Relaxed surfaces of ZrZn4 (Fm-3m)

Miller indices refer to the conventional cell with roughly a = 12.3 Å. A slab's termination, or an adsorbate's site, needn't be the most stable one. Unless it was free, the lattice is the bulk crystal's, which may come from another functional.

A (110) slab (72 Zn and 18 Zr atoms), relaxed in r2SCAN with the first 30 atoms held:
90
Lattice="8.7036 0 0 0 12.3087 0 0 0 26.4567" pbc="T T F"
Zn 4.352 4.208 11.852
Zn 4.352 8.101 11.852
Zr 1.919 0 12.172
Zr 6.784 0 12.172
Zn 4.352 1.573 12.381
Zn 2.176 3.077 12.429
Zn 6.528 3.077 12.429
Zn 2.176 9.232 12.429
Zn 6.528 9.232 12.429
Zn 4.352 10.736 12.381
Zn 0 4.581 12.478
Zn 0 7.727 12.478
Zr 2.433 6.154 12.686
Zr 6.271 6.154 12.686
Zn 0 1.947 13.006
Zn 0 10.362 13.006
Zn 0 0 14.605
Zn 4.352 0 14.605
Zn 2.127 1.573 14.605
Zn 6.576 1.573 14.605
Zr 4.352 3.44 14.605
Zn 1.599 4.208 14.605
Zn 7.105 4.208 14.605
Zn 0 6.154 14.605
Zn 4.352 6.154 14.605
Zn 1.599 8.101 14.605
Zn 7.105 8.101 14.605
Zr 4.352 8.869 14.605
Zn 2.127 10.736 14.605
Zn 6.576 10.736 14.605
Zn 0 4.237 7.432
Zn 0 8.072 7.432
Zn 0 1.593 7.598
Zn 0 10.716 7.598
Zn 2.184 3.12 8.004
Zn 6.519 3.12 8.004
Zn 2.184 9.189 8.004
Zn 6.519 9.189 8.004
Zn 4.352 1.752 8.065
Zn 4.352 4.523 8.065
Zr 1.91 6.154 8.092
Zr 6.794 6.154 8.092
Zn 4.352 7.786 8.065
Zn 4.352 10.557 8.065
Zr 2.127 0 8.37
Zr 6.576 0 8.37
Zn 0 0 10.137
Zn 2.727 1.948 10.239
Zn 5.976 1.948 10.239
Zr 0 2.794 10.245
Zn 4.352 6.154 10.17
Zr 0 9.514 10.245
Zn 2.727 10.361 10.239
Zn 5.976 10.361 10.239
Zn 4.352 0 10.341
Zn 2.293 4.53 10.259
Zn 6.411 4.53 10.259
Zn 0 6.154 10.319
Zn 2.293 7.779 10.259
Zn 6.411 7.779 10.259
Zn 0 2.052 16.029
Zn 0 10.257 16.029
Zr 2.473 6.154 16.559
Zr 6.231 6.154 16.559
Zn 2.191 3.044 16.75
Zn 6.512 3.044 16.75
Zn 0 4.642 16.694
Zn 0 7.667 16.694
Zn 2.191 9.265 16.75
Zn 6.512 9.265 16.75
Zn 4.352 1.433 16.791
Zn 4.352 10.875 16.791
Zr 1.628 0 17.34
Zr 7.076 0 17.34
Zn 4.352 4.067 17.469
Zn 4.352 8.242 17.469
Zn 4.352 6.154 18.743
Zr 0 2.761 18.762
Zr 0 9.548 18.762
Zn 4.352 0 18.901
Zn 0 6.154 18.865
Zn 2.146 4.601 19.01
Zn 6.558 4.601 19.01
Zn 2.146 7.708 19.01
Zn 6.558 7.708 19.01
Zn 2.81 2.068 19.099
Zn 5.894 2.068 19.099
Zn 2.81 10.24 19.099
Zn 5.894 10.24 19.099
Zn 0 0 19.502

A (110) slab (72 Zn and 18 Zr atoms), relaxed in r2SCAN with the first 40 atoms held:
90
Lattice="8.7036 0 0 0 12.3087 0 0 0 28.0554" pbc="T T F"
Zn 4.352 4.208 11.852
Zn 4.352 8.101 11.852
Zr 1.919 0 12.172
Zr 6.784 0 12.172
Zn 4.352 1.573 12.381
Zn 2.176 3.077 12.429
Zn 6.528 3.077 12.429
Zn 2.176 9.232 12.429
Zn 6.528 9.232 12.429
Zn 4.352 10.736 12.381
Zn 0 4.581 12.478
Zn 0 7.727 12.478
Zr 2.433 6.154 12.686
Zr 6.271 6.154 12.686
Zn 0 1.947 13.006
Zn 0 10.362 13.006
Zn 0 0 14.605
Zn 4.352 0 14.605
Zn 2.127 1.573 14.605
Zn 6.576 1.573 14.605
Zr 4.352 3.44 14.605
Zn 1.599 4.208 14.605
Zn 7.105 4.208 14.605
Zn 0 6.154 14.605
Zn 4.352 6.154 14.605
Zn 1.599 8.101 14.605
Zn 7.105 8.101 14.605
Zr 4.352 8.869 14.605
Zn 2.127 10.736 14.605
Zn 6.576 10.736 14.605
Zn 0 1.947 16.204
Zn 0 10.362 16.204
Zr 2.433 6.154 16.524
Zr 6.271 6.154 16.524
Zn 0 4.581 16.732
Zn 0 7.727 16.732
Zn 2.176 3.077 16.781
Zn 6.528 3.077 16.781
Zn 2.176 9.232 16.781
Zn 6.528 9.232 16.781
Zn 0 8.01 7.545
Zn 0 4.156 7.568
Zn 0 10.601 7.64
Zn 4.352 1.664 8.023
Zn 4.352 4.574 7.985
Zn 2.202 9.196 7.998
Zn 6.502 9.196 7.998
Zn 2.235 3.166 8.086
Zn 6.469 3.166 8.086
Zr 1.946 6.133 8.097
Zr 6.757 6.133 8.097
Zn 4.352 7.816 8.064
Zn 4.352 10.703 8.085
Zr 1.964 0.109 8.349
Zr 6.74 0.109 8.349
Zn 2.76 1.947 10.249
Zn 5.943 1.947 10.249
Zr 0 2.675 10.174
Zn 4.352 6.136 10.166
Zn 2.641 10.426 10.194
Zn 6.063 10.426 10.194
Zn 0 12.188 10.203
Zn 2.229 4.548 10.311
Zn 6.475 4.548 10.311
Zn 0 6.193 10.315
Zn 2.329 7.782 10.256
Zn 6.375 7.782 10.256
Zr 0 9.416 10.267
Zn 4.352 12.293 10.302
Zn 4.352 1.512 16.82
Zn 4.352 10.791 16.801
Zn 4.352 8.08 17.254
Zr 1.756 12.293 17.324
Zr 6.947 12.293 17.324
Zn 4.352 4.2 17.405
Zr 0 9.493 18.828
Zn 4.352 0.01 18.871
Zr 0 2.834 18.851
Zn 0 6.141 18.864
Zn 4.352 6.18 18.895
Zn 2.731 2.04 19.135
Zn 5.972 2.04 19.135
Zn 2.199 4.631 19.068
Zn 6.505 4.631 19.068
Zn 2.157 7.609 19.129
Zn 6.547 7.609 19.129
Zn 2.778 10.268 19.17
Zn 5.925 10.268 19.17
Zn 0 0.015 19.407
Zn 4.352 8.439 20.065

A (111) slab (48 Zn and 12 Zr atoms), relaxed in r2SCAN with the first 22 atoms held:
60
Lattice="8.7036 0 0 -4.3518 7.5375 0 0 0 28.486" pbc="T T F"
Zn 0 5.025 12.063
Zn 1.599 0.923 12.358
Zn 7.105 0.923 12.358
Zn 4.352 5.692 12.358
Zr 4.352 0.296 12.802
Zr 2.433 3.621 12.802
Zr 6.271 3.621 12.802
Zn 0 2.456 13.88
Zn -2.224 6.309 13.88
Zn 2.224 6.309 13.88
Zn 4.352 2.513 14.606
Zn 2.176 1.256 14.788
Zn 6.528 1.256 14.788
Zn 0 5.025 14.788
Zn 4.352 5.025 14.788
Zn 0 0 14.969
Zn 4.352 0.056 15.696
Zn 2.224 3.741 15.696
Zn 6.479 3.741 15.696
Zr 0 2.216 16.774
Zr -2.433 6.429 16.774
Zr 2.433 6.429 16.774
Zn 4.352 0.083 7.793
Zn 2.247 3.727 7.793
Zn 6.456 3.727 7.793
Zn 0 5.025 7.755
Zn 4.352 2.513 7.969
Zn 0 0 8.151
Zn 0 2.55 8.36
Zn -2.143 6.262 8.36
Zn 2.143 6.262 8.36
Zr 2.331 1.346 9.555
Zr 6.372 1.346 9.555
Zr 4.352 4.846 9.555
Zn -1.573 4.117 10.12
Zn 1.573 4.117 10.12
Zn 0 6.842 10.12
Zn 0 0 10.637
Zn 4.352 2.513 11.09
Zn 0 2.517 11.219
Zn -2.172 6.279 11.219
Zn 2.172 6.279 11.219
Zn 2.813 1.624 17.208
Zn 5.891 1.624 17.208
Zn 4.352 4.29 17.208
Zn 0 5.025 17.564
Zn 0 0 18.248
Zn -2.14 3.79 18.257
Zn 2.14 3.79 18.257
Zn 0 7.496 18.257
Zn 4.352 2.513 19.439
Zn 0 3.24 19.674
Zn -1.546 5.918 19.674
Zn 1.546 5.918 19.674
Zr 1.844 1.065 19.791
Zr 6.859 1.065 19.791
Zr 4.352 5.408 19.791
Zn 4.352 0.039 20.799
Zn 2.21 3.749 20.799
Zn 6.494 3.749 20.799

A (100) slab (48 Zn and 12 Zr atoms), relaxed in r2SCAN:
60
Lattice="8.7036 0 0 0 8.7036 0 0 0 27.3087" pbc="T T F"
Zn 6.351 2.352 7.71
Zn 2.352 6.351 7.71
Zr 4.352 4.352 8.075
Zn 4.148 1.504 8.479
Zn 1.504 4.148 8.479
Zn 7.2 4.555 8.479
Zn 4.555 7.2 8.479
Zn 2.009 0.018 8.915
Zn 0.018 2.009 8.915
Zn 8.686 6.695 8.915
Zn 6.695 8.686 8.915
Zr 2.356 2.356 10.457
Zr 6.324 2.38 10.491
Zr 2.38 6.324 10.491
Zr 6.347 6.347 10.457
Zn 4.352 0 10.567
Zn 0 4.352 10.567
Zn 0 0 10.747
Zn 4.352 4.352 10.789
Zn 6.389 0.007 12.181
Zn 8.697 2.315 12.181
Zn 0.007 6.389 12.181
Zn 2.315 8.697 12.181
Zn 4.343 1.787 12.383
Zn 1.787 4.343 12.383
Zn 6.917 4.361 12.383
Zn 4.361 6.917 12.383
Zr 4.352 4.352 13.484
Zn 6.522 2.181 13.646
Zn 2.181 6.522 13.646
Zn 2.171 2.171 13.662
Zn 6.533 6.533 13.662
Zr 0 0 13.825
Zn 6.138 0.009 14.925
Zn 8.695 2.565 14.925
Zn 0.009 6.138 14.925
Zn 2.565 8.695 14.925
Zn 4.345 2.037 15.128
Zn 2.037 4.345 15.128
Zn 6.667 4.358 15.128
Zn 4.358 6.667 15.128
Zn 0 0 16.52
Zn 4.352 4.352 16.562
Zn 4.352 0 16.742
Zn 0 4.352 16.742
Zr 1.972 1.972 16.817
Zr 6.732 6.732 16.817
Zr 6.708 1.996 16.852
Zr 1.996 6.708 16.852
Zn 4.37 2.343 18.393
Zn 6.361 4.334 18.393
Zn 2.343 4.37 18.393
Zn 4.334 6.361 18.393
Zn 5.856 0.203 18.83
Zn 8.5 2.848 18.83
Zn 0.203 5.856 18.83
Zn 2.848 8.5 18.83
Zr 0 0 19.234
Zn 2 2 19.599
Zn 6.704 6.704 19.599

A (331) slab (96 Zn and 24 Zr atoms), relaxed in r2SCAN with the first 46 atoms held:
120
Lattice="8.7036 0 0 4.3518 18.969 0 0 0 26.2054" pbc="T T F"
Zn 2.753 0.102 11.073
Zn 5.95 0.102 11.073
Zn 4.352 6.459 11.217
Zr 4.352 18.324 11.249
Zr 2.433 8.545 11.582
Zr 6.271 8.545 11.582
Zn 8.704 6.966 11.74
Zn 6.576 16.506 11.677
Zn 10.831 16.506 11.677
Zn 2.176 5.491 12.038
Zn 6.528 5.491 12.038
Zn 4.352 14.976 12.038
Zn 8.704 14.976 12.038
Zn 4.352 4.016 12.336
Zn 6.576 13.445 12.399
Zn 10.831 13.445 12.399
Zr 1.919 2.437 12.494
Zr 6.784 2.437 12.494
Zr 4.352 11.627 12.827
Zn 8.704 4.523 12.859
Zn 7.105 10.88 13.004
Zn 10.302 10.88 13.004
Zn 4.352 0.954 13.058
Zn 8.704 17.237 13.148
Zn 4.352 8.985 13.45
Zn 8.704 8.985 13.45
Zn 6.528 18.47 13.45
Zn 10.879 18.47 13.45
Zn 8.704 0.733 13.753
Zn 4.352 17.017 13.843
Zn 7.105 7.09 13.897
Zn 10.302 7.09 13.897
Zn 8.704 13.447 14.041
Zr 4.352 6.343 14.073
Zr 6.784 15.534 14.406
Zr 10.623 15.534 14.406
Zn 2.127 4.526 14.501
Zn 6.576 4.526 14.501
Zn 4.352 13.955 14.564
Zn 4.352 2.995 14.862
Zn 8.704 2.995 14.862
Zn 6.528 12.48 14.862
Zn 10.879 12.48 14.862
Zn 2.127 1.464 15.223
Zn 6.576 1.464 15.223
Zn 8.704 11.004 15.16
Zn 8.703 2.87 7.685
Zn 2.062 4.315 7.898
Zn 6.641 4.315 7.898
Zn 4.351 3.051 8
Zn 4.352 13.901 8.009
Zn 6.228 12.132 8.109
Zn 11.18 12.133 8.109
Zn 8.703 13.714 8.081
Zn 4.352 5.606 8.387
Zn 4.351 18.84 8.431
Zr 8.704 10.996 8.575
Zn 2.277 9.477 8.748
Zn 6.425 9.478 8.748
Zr 2.125 1.568 8.817
Zr 6.578 1.568 8.818
Zn 8.703 16.211 8.884
Zn 8.703 18.795 8.854
Zn 4.352 16.209 9.065
Zn 6.518 17.476 9.164
Zn 10.888 17.475 9.165
Zn 2.128 6.582 9.301
Zn 6.575 6.583 9.299
Zn 4.352 7.99 9.257
Zn 8.703 8.127 9.351
Zr 6.562 14.482 9.705
Zr 10.845 14.482 9.704
Zr 8.703 4.732 9.943
Zn 2.891 3.993 10.21
Zn 5.812 3.993 10.21
Zn 4.352 12.814 10.271
Zn 4.352 10.198 10.361
Zn 8.704 2.014 10.525
Zn 6.534 11.485 10.634
Zn 10.873 11.485 10.634
Zn 4.352 1.987 10.684
Zn 8.704 12.821 10.766
Zn 8.704 10.066 11.14
Zr 2.47 9.371 15.364
Zr 6.234 9.37 15.363
Zn 8.704 5.373 15.645
Zn 4.352 11.522 15.674
Zr 8.704 18.388 15.708
Zn 5.817 17.973 15.827
Zn 11.591 17.974 15.827
Zn 8.704 7.999 15.88
Zn 4.352 15.891 16.132
Zn 2.202 6.44 16.203
Zn 6.502 6.44 16.203
Zn 8.704 15.651 16.33
Zn 4.352 7.554 16.818
Zn 8.704 1.396 16.945
Zn 4.353 4.812 16.886
Zr 8.703 13.074 16.942
Zn 6.112 14.085 17.014
Zn 11.295 14.085 17.014
Zr 1.677 3.684 17.246
Zr 7.028 3.685 17.247
Zn 4.353 2.128 17.369
Zn 6.476 11.457 17.395
Zn 10.931 11.458 17.395
Zn 4.352 9.888 17.507
Zn 8.704 10.079 17.572
Zn 2.239 0.607 17.7
Zn 6.466 0.607 17.701
Zr 6.898 16.657 18.015
Zr 10.51 16.658 18.014
Zn 2.037 8.469 18.098
Zn 6.667 8.47 18.099
Zn 4.352 18.051 18.083
Zr 8.704 6.37 18.256
Zn 4.352 15.373 18.546
Zn 2.875 6.115 18.654
Zn 5.83 6.115 18.654
Zn 8.704 18.661 18.67

A (311) slab (72 Zn and 18 Zr atoms), relaxed in r2SCAN with the first 30 atoms held:
90
Lattice="8.7036 0 0 -4.3518 14.4332 0 0 0 25.6959" pbc="T T F"
Zr 0 9.03 11.211
Zn 4.352 6.619 11.336
Zn -1.599 13.603 11.716
Zn 1.599 13.603 11.716
Zn 0 3.936 11.811
Zn 4.352 3.936 11.811
Zn -2.176 11.153 11.811
Zn 2.176 11.153 11.811
Zn 2.753 8.703 11.905
Zn 5.95 8.703 11.905
Zn 4.352 1.254 12.285
Zr 4.352 13.276 12.41
Zr 1.919 6.137 12.848
Zr 6.784 6.137 12.848
Zn 0 1.66 12.89
Zn 0 11.193 13.079
Zn 2.127 3.266 13.233
Zn 6.576 3.266 13.233
Zn 4.352 10.468 13.151
Zn 2.176 0.656 13.666
Zn 6.528 0.656 13.666
Zn 0 7.873 13.666
Zn 4.352 7.873 13.666
Zn -2.127 12.48 14.099
Zn 2.127 12.48 14.099
Zn 4.352 5.278 14.182
Zn 0 4.552 14.253
Zn 0 14.085 14.443
Zr -1.919 9.609 14.485
Zr 1.919 9.609 14.485
Zn 0 13.261 7.544
Zr 0 1.352 7.784
Zn 2.698 0.706 8.06
Zn 6.005 0.706 8.06
Zn 2.279 3.24 8.132
Zn 6.424 3.24 8.132
Zn -1.335 5.557 8.057
Zn 1.335 5.557 8.057
Zn 4.352 10.871 8.116
Zn 0 10.754 8.427
Zn 0 7.831 8.611
Zr 4.352 5.308 8.76
Zr -2.285 12.603 9.096
Zr 2.285 12.603 9.096
Zn -2.181 9.737 9.228
Zn 2.181 9.737 9.228
Zn 0 3.58 9.307
Zn 4.352 8.348 9.294
Zn 4.352 2.566 9.444
Zn 2.222 7.174 9.893
Zn 6.482 7.174 9.893
Zn 4.352 14.162 9.87
Zn 4.352 0.051 9.967
Zn 2.196 4.581 10.467
Zn 6.507 4.581 10.467
Zn 4.352 11.036 10.574
Zr 1.797 1.677 10.679
Zr 6.907 1.677 10.679
Zn 0 6.197 10.72
Zn 0 11.914 10.656
Zn 0 0.012 15.013
Zr 4.352 2.384 15.281
Zn 4.352 11.793 15.302
Zn 2.811 7.025 15.412
Zn 5.893 7.025 15.412
Zn 1.365 2.192 15.499
Zn 7.339 2.192 15.499
Zn 2.201 4.562 15.491
Zn 6.503 4.562 15.491
Zn 0 11.783 15.483
Zr 0 6.791 16.163
Zn 4.352 9.392 16.302
Zr -1.961 14.124 16.553
Zr 1.961 14.124 16.553
Zn 0 9.617 16.718
Zn 4.352 4.826 16.933
Zn -2.26 11.269 16.979
Zn 2.26 11.269 16.979
Zn 0 3.992 17.116
Zn -2.115 8.5 17.329
Zn 2.115 8.5 17.329
Zn 0 1.253 17.498
Zn 4.352 12.963 17.62
Zn 2.149 5.833 17.767
Zn 6.554 5.833 17.767
Zn 4.352 7.29 17.814
Zr 2.644 2.78 17.883
Zr 6.06 2.78 17.883
Zn 0 12.544 17.881
Zn 4.352 0.695 18.273
